Crystal record: InGeBr3 (R-3)

The starting structure is a guess, made by putting other elements into a known structure and scaling its cell.

PBEsol: plane-wave DFT (our DFT code), gave the structure
HSE06: hybrid DFT (our DFT code), at the PBEsol geometry
MACE-MPA-0: machine-learned potential, relaxed for itself
r2SCAN: meta-GGA DFT (VASP), at the PBEsol geometry

Computing times, on virtual CPUs of a shared AMD EPYC server
Method | k-points | One run
PBEsol (our DFT code) | 4×4×4 | 26 s on 1 CPU
r2SCAN (VASP) | 4×4×4 | not given
HSE06 (our DFT code) | 2×2×2 | 41 s on 1 CPU
HSEsol (VASP) | 2×2×2 | not given
MACE-MPA-0 | n/a | under 1 s on 1 CPU
One run is the wall time to compute the 10-atom cell from scratch, at fixed geometry with those k-points, plus any analysis of its bands, orbitals and charges, which differs between methods. Semilocal runs correct the energies, forces and stresses of HSE06 (our DFT code) and HSEsol (VASP) for a coarse k-mesh, and a single run's time leaves them out.

The formation energy's elemental references include the Br2 molecule. The HSE06 k-mesh is coarse, which can put its gap about 0.05 eV off.

The crystal is trigonal (R-3). Its primitive cell in fractional coordinates:
a, b, c = 8.466, 8.466, 8.466 Å; α, β, γ = 49.88°, 49.88°, 49.88°
Ge 0.6635 0.6635 0.6635
Ge 0.3365 0.3365 0.3365
Br 0.0723 0.44 0.7078
Br 0.9277 0.56 0.2922
Br 0.44 0.7078 0.0723
Br 0.56 0.2922 0.9277
Br 0.7078 0.0723 0.44
Br 0.2922 0.9277 0.56
In 0.8469 0.8469 0.8469
In 0.1531 0.1531 0.1531

In has 6 Br at 3.16 to 3.28 Å; Ge has 6 Br at 2.76 to 2.83 Å.

Property | Method and value
Band gap (eV) | PBEsol gives 1.42, HSE06 gives 2.07, r2SCAN gives 1.72
Formation energy (eV/atom) | PBEsol gives −0.689, MACE-MPA-0 gives −0.777
Volume per atom (Å³) | PBEsol gives 32.64, MACE-MPA-0 gives 42.52
Harmonic-mean hole mass (m_e) | PBEsol gives 0.43, HSE06 gives 0.42, r2SCAN gives 0.44
Highest TO phonon at Γ (cm⁻¹) | PBEsol gives 160, MACE-MPA-0 gives 205

In PBEsol the gap is indirect; the valence edge is mainly Br p and In s; the conduction edge is mainly In p and Ge p.

At 0 K, PBEsol finds almost no stiffness against one strain, though PBEsol in the program GPAW finds no imaginary vibration at the zone centre.